Relaxed structures from a DFT study of cleavage through a sheet of interstitial H in the (111) plane of Al (Fm-3m); 7.26 H per nm² or 1 per 2 primitive cells of the plane, neutral cell, cut between atomic planes 2.30 Å apart

They can include metastable forms, forms that only their symmetry keeps from distorting, and reference structures, such as a clean host or a free molecule. Many lattices were held, and may come from another functional. Learned potentials proposed many of the starting structures, and made any amorphous part.

A slab (14 Al atoms), relaxed in r2SCAN with the first 2 atoms held:
14
Lattice="2.82 0 0 0 4.8844 0 0 0 26.3" pbc="T T F"
Al 1.41 0.815 13.158
Al 0 3.257 13.158
Al 1.41 0.814 6.201
Al 0 3.257 6.201
Al 0 1.628 8.532
Al 1.41 4.07 8.532
Al 0 0.001 10.837
Al 1.41 2.443 10.837
Al 0 1.629 15.478
Al 1.41 4.071 15.478
Al 0 0.001 17.783
Al 1.41 2.444 17.783
Al 1.41 0.815 20.114
Al 0 3.257 20.114

A slab (14 Al and 1 H atoms), relaxed in r2SCAN with the first 2 atoms held:
15
Lattice="2.82 0 0 0 4.8844 0 0 0 26.3" pbc="T T F"
Al 1.41 0.814 13.158
Al 0 3.256 13.158
Al 1.411 0.817 6.202
Al 0.001 3.261 6.209
Al 2.819 1.627 8.53
Al 1.409 4.071 8.53
Al 0.001 0 10.836
Al 1.41 2.441 10.833
Al 0.002 1.638 15.477
Al 1.412 4.058 15.455
Al 0.006 0 17.75
Al 1.418 2.433 17.825
Al 1.416 0.731 20.065
Al 0.011 3.267 20.075
H 0.005 1.613 21.013

A slab (14 Al and 1 H atoms), relaxed in r2SCAN with the first 2 atoms held:
15
Lattice="2.82 0 0 0 4.8844 0 0 0 26.3" pbc="T T F"
Al 1.41 0.814 13.158
Al 0 3.256 13.158
Al 1.409 0.813 6.174
Al 2.819 3.253 6.19
Al 2.819 1.624 8.511
Al 1.409 4.074 8.525
Al 2.82 0.003 10.837
Al 1.41 2.436 10.829
Al 0.002 1.629 15.498
Al 1.411 4.061 15.455
Al 0.003 4.868 17.731
Al 1.411 2.467 17.856
Al 1.414 0.729 19.991
Al 0.001 3.213 20.305
H 0.03 3.079 21.903

A periodic cell of the crystal with a sheet of the guest (Al14H), relaxed in r2SCAN with its height free:
{"group": "C2", "cell": {"a": 32.435, "b": 2.82, "c": 4.884, "beta": 92.88}, "sites": [["Al", "4c", 0.0364, 0.501, 0.6732], ["Al", "4c", 0.0373, 0.0005, 0.1823], ["Al", "4c", 0.1074, 0.5003, 0.0341], ["Al", "4c", 0.1081, 0.0006, 0.5357], ["Al", "4c", 0.1788, 0.5003, 0.3914], ["Al", "4c", 0.1789, 0.0002, 0.8928], ["Al", "4c", 0.2499, 0.5002, 0.7495], ["H", "2a", 0, 0.4951, 0]]}

A periodic cell of the crystal with a sheet of the guest (14 Al and 1 H atoms), relaxed in r2SCAN with its height free:
15
Lattice="2.82 0 0 0 4.8844 0 -1.41 0.8141 16.3119" pbc="T T T"
H 1.413 2.444 0.528
Al 1.413 0.748 1.239
Al 0.003 3.319 1.32
Al 0.003 1.611 3.524
Al 1.413 4.061 3.589
Al 1.413 2.424 5.854
Al 0.003 4.878 5.874
Al 1.413 0.805 8.17
Al 0.003 3.246 8.167
Al 0.003 1.615 10.469
Al 1.413 4.059 10.481
Al 1.413 2.416 12.756
Al 0.003 4.887 12.793
Al 0.003 3.222 15.002
Al 1.413 0.786 15.187
